Relaxed surfaces of AgGaS2 (R-3m)

Miller indices refer to the conventional cell with roughly a = 3.5 Å, c = 18.9 Å. A slab's termination, or an adsorbate's site, needn't be the most stable one. Unless it was free, the lattice is the bulk crystal's, which may come from another functional.

A (11-26) slab (7 Ag, 7 Ga and 14 S atoms), relaxed in PBEsol with the first 10 atoms held:
28
Lattice="6.1593 0 0 2.0531 7.1872 0 0 0 25.0373" pbc="T T F"
Ag 5.133 1.029 10.974
Ga 6.159 4.623 10.974
S 2.053 5.823 11.657
S 1.027 2.543 11.835
Ag 2.053 0.149 12.519
Ga 3.08 3.743 12.519
S 5.133 4.943 13.202
S 4.106 1.663 13.381
Ga 6.159 2.863 14.064
Ag 7.186 6.457 14.064
S 5.398 0.661 7.291
S 4.18 5.26 7.267
Ag 4.836 2.947 7.623
Ga 6.04 6.304 8.128
S 7.164 4.371 8.762
Ag 0.957 0.635 8.951
Ga 3.092 5.182 9.363
S 5.047 7.036 10.103
S 4.175 3.412 10.361
S 1.985 4.074 14.676
S 1.112 0.45 14.934
Ga 3.068 2.304 15.674
Ag 5.202 6.851 16.087
S 5.154 3.115 16.276
Ga 6.279 1.182 16.909
Ag 1.323 4.539 17.415
S 6.921 6.825 17.746
S 1.979 2.226 17.77

A (10-11) slab (10 Ag, 10 Ga and 20 S atoms), relaxed in PBEsol with the first 18 atoms held:
40
Lattice="6.5747 0 0 1.9234 6.8471 0 0 0 29.5944" pbc="T T F"
S 3.258 2.779 11.7
S 4.22 6.202 11.7
Ga 4.249 0.653 12.489
Ga 5.211 4.077 12.489
S 6.202 1.952 13.278
S 7.164 5.375 13.278
Ag 1.923 3.153 14.008
Ag 2.885 6.577 14.008
S 3.258 0.932 14.739
S 4.22 4.355 14.739
Ga 5.211 2.23 15.528
Ga 6.172 5.654 15.528
S 6.202 0.105 16.317
S 7.164 3.528 16.317
Ag 1.923 1.307 17.047
Ag 2.885 4.73 17.047
S 4.22 2.508 17.778
S 5.181 5.932 17.778
S 6.97 5.488 6.859
Ag 1.329 3.361 7.206
Ag 2.487 6.372 7.664
S 2.276 1.294 7.829
S 3.956 4.299 8.466
Ga 6.044 5.212 8.884
Ag 6.995 1.636 9.463
Ga 3.629 2.214 9.453
S 4.965 0.392 10.063
Ag 2.376 5.194 10.366
S 6.817 3.849 10.532
Ga 5.246 0.394 18.412
Ga 6.264 3.736 18.436
S 6.966 1.687 19.529
Ag 3.752 4.477 19.634
S 7.909 5.173 19.585
Ga 6.224 2.168 21.651
S 4.931 4.134 21.704
Ga 7.018 5.145 21.718
Ag 3.212 1.941 22.433
S 5.078 0.435 22.665
S 1.281 3.246 22.85

A (10-17) slab (14 Ag, 14 Ga and 28 S atoms), relaxed in PBEsol with the first 22 atoms held:
56
Lattice="7.1122 0 0 -1.778 9.5209 0 0 0 28.5421" pbc="T T F"
S 1.778 2.731 11.882
S 5.334 2.731 11.882
Ga 0 1.05 12.251
Ga 3.556 1.05 12.251
S 0 8.891 12.62
S 3.556 8.891 12.62
Ag 1.778 6.973 13.261
Ag 5.334 6.973 13.261
S 0 5.055 13.902
S 3.556 5.055 13.902
Ga 1.778 3.375 14.271
Ga 5.334 3.375 14.271
S 0 1.694 14.64
S 3.556 1.694 14.64
Ag 0 9.297 15.281
Ag 3.556 9.297 15.281
S 1.778 7.38 15.923
S 5.334 7.38 15.923
Ga 0 5.699 16.291
Ga 3.556 5.699 16.291
S 1.778 4.019 16.66
S 5.334 4.019 16.66
S 3.638 7.051 7.095
S 0.021 7.371 7.719
S 2.832 4.053 8.046
S 6.312 3.906 8.138
Ga 5.332 5.931 8.176
Ga 1.836 6.055 8.195
Ag 4.007 9.118 8.198
Ag 4.742 2.21 8.837
Ag 1.595 2.262 8.953
S 3.696 0.231 9.802
S 0.28 0.47 9.782
Ga -0.059 8.172 10.058
Ag 0.064 4.144 10.485
Ag 3.618 4.217 10.522
S 5.105 6.516 10.504
Ga 3.317 7.978 10.544
S 1.552 6.431 10.581
S 2.007 0.233 18.038
S 5.56 0.319 17.961
Ag 3.494 2.533 18.02
Ga 2.017 8.293 17.998
Ag -0.064 2.606 18.057
Ga 5.393 8.099 18.484
S 3.416 6.518 18.74
S -0.28 6.28 18.76
Ag 5.517 4.488 19.589
Ag 2.37 4.54 19.705
Ga 5.277 0.694 20.347
Ag 1.327 7.152 20.344
Ga 1.78 0.819 20.366
S 0.801 2.843 20.404
S 4.28 2.697 20.496
S 5.313 8.899 20.823
S 1.696 9.22 21.447

A (01-15) slab (14 Ag, 14 Ga and 28 S atoms), relaxed in PBEsol with the first 26 atoms held:
56
Lattice="7.1122 0 0 1.778 8.0843 0 0 0 31.0552" pbc="T T F"
Ga 3.556 3.328 11.959
Ga 7.112 3.328 11.959
S 3.556 0.957 12.668
S 7.112 0.957 12.668
Ag 1.778 6.392 13.148
Ag 5.334 6.392 13.148
S 1.778 3.743 13.628
S 5.334 3.743 13.628
Ga 1.778 1.372 14.338
Ga 5.334 1.372 14.338
S 3.556 7.086 15.047
S 7.112 7.086 15.047
Ag 3.556 4.437 15.528
Ag 7.112 4.437 15.528
S 3.556 1.787 16.008
S 7.112 1.787 16.008
Ga 1.778 7.501 16.717
Ga 5.334 7.501 16.717
S 1.778 5.131 17.427
S 5.334 5.131 17.427
Ag 1.778 2.482 17.907
Ag 5.334 2.482 17.907
S 3.556 7.916 18.387
S 7.112 7.916 18.387
Ga 3.556 5.546 19.097
Ga 7.112 5.546 19.097
S 3.147 4.577 7.774
S 6.727 4.799 7.819
S 1.989 7.741 7.829
Ga 7.036 7.052 7.87
Ag 3.387 2.203 8.137
S 5.076 7.929 8.261
Ag 6.265 1.424 8.922
Ga 4.864 4.905 9.235
Ga 1.443 4.636 9.325
S 1.73 2.655 10.392
S 5.344 2.951 10.382
Ag 2.353 7.691 10.501
Ag 5.978 7.702 10.609
S 7.517 5.726 11.102
S 3.886 5.753 11.133
S 3.227 3.121 19.922
S 6.707 3.148 19.953
Ag 1.134 1.172 20.447
Ag 4.759 1.183 20.554
S 1.768 5.922 20.673
S 5.382 6.219 20.663
Ga 5.669 4.238 21.73
Ga 2.248 3.969 21.82
Ag 7.96 7.45 22.133
S 2.036 0.945 22.794
Ag 3.725 6.671 22.918
S 5.123 1.133 23.226
Ga 7.188 1.821 23.186
S 7.498 4.075 23.236
S 3.965 4.297 23.281
